Relaxed structures: amorphous Al93Si7 oxynitride with 28% N

A learned potential made each cell by melting and quenching, and DFT then relaxed it at 0 K.

A cell of the glass, with its volume free (Al40N16O42Si3), relaxed in r2SCAN+rVV10:
101
Lattice="10.4354 0 0 0 10.4354 0 0 0 10.4354" pbc="T T T"
N 5.718 1.897 0.21
O 4.801 9.813 0.154
O 10.26 1.535 0.434
O 2.918 5.963 0.442
Al 8.87 2.543 0.615
Al 9.466 5.591 0.601
O 5.829 4.728 0.672
Al 0.853 8.004 0.707
O 7.06 9.134 0.661
O 7.989 6.551 0.875
Al 3.252 10.218 0.851
Al 6.263 0.28 0.988
N 9.824 9.09 1.111
Al 2.383 4.441 1.164
O 5.381 7.327 1.157
O 7.913 1.336 1.42
O 9.314 4.019 1.44
O 0.309 6.458 1.433
N 2.456 8.618 1.359
N 3.603 3.128 1.469
Al 8.241 8.21 1.474
Al 5.468 3.17 1.554
Al 6.439 6.041 1.642
Al 3.653 7.192 1.562
N 3.276 0.373 2.636
O 6.085 0.336 2.744
O 1.523 4.658 2.72
Al 2.734 2.085 2.805
Al 7.484 1.467 3.136
Al 10.016 3.737 3.077
O 3.907 6.61 3.145
Al 9.936 9.048 3.104
O 6.153 2.858 3.183
O 6.908 5.697 3.235
Al 0.857 6.239 3.329
Al 2.129 9.349 3.262
O 0.979 2.454 3.445
N 8.411 7.974 3.412
O 0.884 7.965 3.507
O 0.595 10.33 3.602
O 8.919 2.478 3.737
Al 4.706 10.224 3.784
N 9.701 5.402 3.896
O 8.47 0.089 3.997
Si 8.195 6.312 4.028
O 5.793 8.779 4.206
Al 10.063 1.175 4.294
O 3.367 3.003 4.267
Al 1.92 3.997 4.45
Al 4.53 7.492 4.514
Al 5.086 2.79 4.615
Al 7.455 9.149 4.594
N 3.321 8.999 4.661
O 2.038 5.731 4.867
O 5.138 1.039 5.071
O 0.613 3.764 5.638
N 7.945 6.121 5.684
Al 9.56 5.174 5.808
O 5.496 3.906 5.879
O 10.043 1.07 6.137
N 5.011 6.75 6.082
Al 6.326 5.547 6.267
Si 2.949 9.15 6.3
O 7.168 9.782 6.396
Al 1.919 6.225 6.515
Al 5.627 0.364 6.639
O 1.776 10.164 6.627
O 0.169 6.31 6.732
Al 10.248 2.688 6.752
O 8.937 3.842 6.941
O 2.561 7.746 7.098
O 4.433 9.484 7.072
Al 0.184 10.142 7.322
Al 5.116 7.794 7.519
Al 5.427 3.424 7.6
N 5.846 1.715 7.746
N 9.41 8.718 7.666
Si 7.884 9.399 7.944
N 6.489 4.922 8.114
O 2.148 5.404 8.123
O 0.719 2.795 8.225
Al 10.135 7.133 8.244
Al 8.222 4.433 8.46
O 6.607 8.414 8.47
Al 0.85 4.454 8.891
O 0.475 0.205 8.982
O 4.249 3.764 8.979
N 8.059 0.226 9.075
N 4.544 7.057 9.121
Al 6.913 1.661 9.182
N 9.664 5.466 9.184
Al 2.722 6.777 9.164
Al 5.219 5.281 9.436
O 1.095 7.561 9.406
O 8.12 3.011 9.533
Al 1.112 1.777 9.675
O 2.728 1.141 10.133
Al 4.01 2.388 10.143
Al 5.69 8.342 10.133
Al 9.564 10.405 10.189
O 1.394 3.671 10.367

A cell of the glass, with its volume free (Al41N17O42Si3), relaxed in r2SCAN+rVV10:
103
Lattice="10.4389 0 0 0 10.4389 0 0 0 10.4389" pbc="T T T"
Al 3.675 6.357 0.126
O 3.431 4.52 0.365
O 7.186 5.041 0.406
N 2.141 9.377 0.412
Si 3.329 0.144 0.544
N 2.46 1.745 0.696
O 2.011 6.726 0.732
Al 5.994 9.184 0.664
Al 9.354 9.552 0.666
N 5.52 2.554 0.921
O 10.346 5.078 1.167
O 9.896 0.713 1.322
Al 3.731 3.058 1.285
O 4.753 7.104 1.281
N 10.333 8.074 1.333
Si 1.585 8.153 1.444
Al 6.637 3.897 1.556
N 7.715 8.973 1.574
N 4.578 10.141 1.65
Al 1.133 1.303 1.965
O 8.204 3.421 2.363
Al 8.874 7.72 2.374
Al 5.361 1.328 2.453
Al 8.862 1.76 2.508
Al 9.471 4.731 2.541
O 7.109 1.031 2.624
O 0.235 2.651 2.721
O 8.344 6.12 2.728
O 5.874 4.928 2.825
Al 4.816 6.39 2.85
O 2.401 8.289 2.853
O 4.041 2.628 2.963
O 2.196 0.603 3.219
Al 3.504 9.789 3.289
Al 7.784 9.922 3.364
Al 7.057 5.824 3.817
O 9.107 0.666 3.916
O 3.461 6.075 3.919
O 5.999 7.221 3.942
O 8.936 8.522 3.972
O 4.668 0.569 4.076
Al 0.796 3.442 4.198
N 10.069 4.872 4.343
Al 3.423 1.913 4.543
Al 2.511 7.557 4.581
O 3.911 8.7 4.744
O 6.723 9.759 4.783
N 2.397 3.446 5.059
O 1.221 8.728 5.08
Al 5.608 8.434 5.26
Al 3.187 5.037 5.359
O 7.389 5.164 5.39
Al 9.911 8.795 5.41
O 0.112 2.45 5.459
Al 5.746 0.662 5.6
Al 9.309 1.234 5.559
Al 8.824 4.003 5.588
O 4.829 2.148 5.811
Al 0.17 5.951 5.853
O 2.423 0.996 5.986
N 7.953 2.424 6.043
N 1.99 6.322 6.039
O 4.659 4.679 6.347
Al 1.668 9.915 6.356
O 9.703 7.399 6.519
N 10.135 10.275 6.516
Al 1.606 2.498 6.573
Al 6.139 5.578 6.593
O 5.669 7.296 6.586
O 9.83 4.759 6.905
N 5.674 10.081 7.132
Al 4.58 3.091 7.227
Al 2.374 7.106 7.718
N 2.629 8.951 7.685
Al 7.63 2.496 7.818
O 0.227 2.374 7.939
N 2.902 3.04 8.041
Al 10.04 0.612 8.215
O 8.291 0.947 8.346
N 6.718 5.688 8.273
Al 6.186 7.425 8.314
Al 9.418 7.739 8.327
O 7.725 8.395 8.3
Al 4.284 9.631 8.252
Al 7.087 10.053 8.338
O 5.922 2.578 8.359
Al 10.166 3.962 8.413
O 1.286 0.465 8.775
N 3.499 6.181 8.766
O 0.796 7.437 8.824
O 8.47 3.71 8.932
Al 2.74 4.566 9.083
Al 2.47 1.673 9.208
Al 1.393 9.168 9.176
O 0.986 4.789 9.255
O 9.842 9.439 9.334
N 3.993 0.602 9.439
Si 7.801 5.208 9.405
O 9.127 6.253 9.399
O 5.279 8.472 9.431
Al 5.575 1.565 9.835
O 6.606 0.124 10.005
Al 0.394 6.161 10.373

A cell of the glass, with its volume free (Al40N16O42Si3), relaxed in r2SCAN+rVV10:
101
Lattice="10.2777 0 0 0 10.2777 0 0 0 10.2777" pbc="T T T"
Al 6.031 7.563 0.036
O 6.459 5.868 0.059
O 2.207 8.939 0.237
O 5.645 0.493 0.519
Al 3.247 7.395 0.529
O 8.902 4.709 0.58
N 2.564 1.431 0.666
O 6.184 3.561 0.74
O 3.64 4.176 0.657
O 7.639 8.334 0.71
O 9.441 10.075 0.695
Al 9.09 1.506 0.93
Si 0.046 4.143 1.324
Al 7.274 4.911 1.274
N 4.802 8.03 1.3
Al 6.023 1.975 1.434
O 0.007 7.584 1.391
O 10.178 2.556 1.859
Al 9.001 8.711 1.856
Al 5.259 9.636 1.863
O 2.543 6.737 2.038
O 7.656 1.542 2.052
Al 2.957 1.046 2.377
O 4.55 2.085 2.446
Al 3.851 3.729 2.371
N 0.265 4.864 2.81
Al 0.854 6.763 2.808
O 3.745 9.812 2.84
N 7.339 5.393 2.97
Al 3.371 8.022 3.049
O 6.368 9.872 3.276
O 1.482 0.968 3.401
O 2.422 3.4 3.364
N 9.185 9.479 3.518
Al 7.921 0.61 3.603
Al 0.636 2.576 3.643
O 4.882 4.529 3.589
Al 8.96 5.302 3.71
O 9.594 6.919 3.803
O 4.744 7.374 4.013
N 1.696 8.202 3.972
Al 6.16 6.167 4.113
Al 0.726 9.816 4.124
O 9.258 1.894 4.27
Al 5.786 8.746 4.558
Al 8.781 8.092 4.77
O 6.055 2.214 4.877
Si 5.337 3.646 4.921
Al 2.426 4.007 5.051
N 7.071 7.579 5.138
O 1.532 5.601 5.367
O 7.795 0.379 5.499
O 8.912 4.812 5.466
O 6.236 4.881 5.642
Al 1.514 7.389 5.588
N 1.041 3 5.698
Si 9.269 1.187 5.784
N 0.363 0.182 5.932
N 3.992 3.697 5.945
Al 6.139 0.864 6.093
Al 0.217 4.559 6.213
O 10.02 7.77 6.198
N 5.324 9.457 6.169
O 3.263 1.103 6.472
Al 7.652 4.971 6.744
Al 1.6 1.611 6.93
Al 3.654 9.719 6.923
O 4.76 6.789 7.029
Al 6.26 7.806 6.988
N 2.316 8.344 7.015
O 8.978 2.038 7.089
Al 4.347 5.086 7.096
Al 0.639 9.297 7.4
Al 4.201 2.493 7.499
O 7.644 6.603 7.48
O 2.699 5.438 7.698
Al 9.349 6.972 7.703
N 5.85 1.605 7.753
N 10.103 5.263 7.912
O 7.723 3.93 8.146
Al 3.229 7.108 8.095
O 1.33 0.392 8.346
Al 7.667 2.065 8.317
O 2.603 2.679 8.334
O 4.922 4.077 8.39
O 6.285 8.509 8.749
O 3.995 9.961 8.7
N 9.805 8.414 8.754
O 7.605 0.342 8.933
Al 1.398 5.254 8.863
Al 5.772 0.073 8.96
Al 9.236 4.054 9.171
O 4.25 6.614 9.531
O 1.788 6.808 9.565
Al 8.41 9.283 9.634
Al 2.544 0.18 9.674
O 8.827 2.389 9.729
Al 5.075 4.783 9.974
Al 2.435 2.975 10.1
N 0.925 4.049 10.144
Al 0.709 8.094 10.15

A cell of the glass, with its volume free (Al41N17O42Si3), relaxed in r2SCAN+rVV10:
103
Lattice="10.5102 0 0 0 10.5102 0 0 0 10.5102" pbc="T T T"
O 6.52 3.821 0.027
Si 0.694 3.51 0.139
Al 5.3 8.081 0.129
N 0.958 8.74 0.121
Al 6.338 2.112 0.275
O 8.641 9.011 0.367
Al 8.184 4.331 0.497
Al 10.183 9.932 0.539
O 4.622 1.695 0.565
O 1.837 2.233 0.58
N 9.619 3.253 0.605
N 5.301 6.359 0.825
Al 0.865 6.555 0.762
Si 2.45 8.868 0.906
N 6.089 9.603 0.948
Al 8.612 7.396 0.959
Al 4.397 10.457 0.988
O 7.614 1.377 1.223
N 1.372 4.793 1.16
Al 3.49 5.609 1.19
O 2.521 7.178 1.339
Al 9.215 1.925 1.792
O 10.059 6.92 1.819
N 2.807 10.192 1.933
N 10.392 0.471 2.03
Al 1.674 1.095 2.138
O 7.629 4.71 2.185
Al 6.482 6.119 2.239
O 3.727 4.412 2.543
N 7.661 7.488 2.503
Al 6.874 9.138 2.517
Al 1.962 4.076 2.833
O 9.386 2.697 3.436
Al 9.272 7.168 3.425
N 1.837 2.347 3.512
O 8.01 10.169 3.525
O 5.487 5.888 3.639
Al 9.863 10.204 3.614
Al 8.376 4.122 3.714
O 4.965 2.141 3.791
Al 5.084 4.056 3.795
O 10.292 8.516 3.939
O 6.015 8.813 4.136
O 9.299 5.583 4.221
O 1.655 5.038 4.329
O 6.862 3.593 4.413
Al 3.353 2.012 4.705
Al 0.302 2.255 4.768
O 10.424 0.536 5.015
Al 5.311 7.099 4.989
Si 7.333 9.594 4.981
O 3.681 0.258 5.138
Al 6.217 2.074 5.116
Al 0.155 5.225 5.339
O 3.513 6.843 5.327
N 4.27 3.841 5.48
Al 3.035 5.116 5.481
N 8.435 8.623 5.709
N 6.569 0.369 5.847
Al 10.394 8.595 5.825
O 1.677 8.993 5.928
N 10.351 3.581 5.984
O 6.212 5.933 6.045
O 2.134 1.88 6.112
O 0.446 6.813 6.089
Al 4.928 9.946 6.083
Al 2.335 0.038 6.425
O 5.429 8.25 6.439
Al 2.168 7.327 6.458
Al 5.704 4.309 6.671
O 6.433 2.688 6.834
O 2.444 5.408 7.123
Al 8.374 8.647 7.512
O 3.824 10.102 7.492
Al 7.232 1.186 7.608
O 9.025 1.62 7.561
Al 6.126 6.879 7.571
Al 9.73 3.309 7.66
Al 1.814 2.196 7.826
N 10.138 8.97 7.767
O 1.268 0.555 7.979
O 7.855 7.082 8.061
Al 10.041 0.273 8.197
O 5.609 5.22 8.238
O 2.386 7.805 8.19
O 7.557 9.93 8.332
O 8.671 4.407 8.441
O 3.341 2.698 8.509
Al 2.582 4.485 8.589
Al 3.834 8.752 8.587
N 0.891 3.524 8.862
Al 8.979 6.011 8.875
O 5.332 7.798 8.886
Al 0.769 8.126 8.902
O 6.696 1.321 9.316
O 0.099 6.538 9.49
O 9.516 0.506 9.86
Al 5.385 5.067 9.953
N 3.612 4.586 10.139
Al 7.664 10.442 10.131
Al 3.415 2.725 10.301
N 3.75 9.096 10.35
O 8.184 6.036 10.469
